Relaxed structures: RbLaOSe

In RbLaOSe, every La atom was replaced by Sc, Y or Ce. Each began in the structure of RbLaOSe, and the atoms and the lattice relaxed within its symmetry.

RbLaOSe (Pmm2), relaxed in PBEsol:
{"group": "Pmm2", "cell": {"a": 4.048, "b": 5.497, "c": 5.603}, "sites": [["La", "1a", 0, 0, 0.9695], ["O", "1c", 0.5, 0, 0.7995], ["Rb", "1d", 0.5, 0.5, 0.6149], ["Se", "1b", 0, 0.5, 0.1459]]}

RbYOSe (Pmm2), held on the lattice of RbLaOSe, relaxed in PBEsol:
{"group": "Pmm2", "cell": {"a": 4.048, "b": 5.497, "c": 5.603}, "sites": [["O", "1c", 0.5, 0, 0.8304], ["Rb", "1d", 0.5, 0.5, 0.6111], ["Se", "1b", 0, 0.5, 0.1183], ["Y", "1a", 0, 0, 0.9701]]}
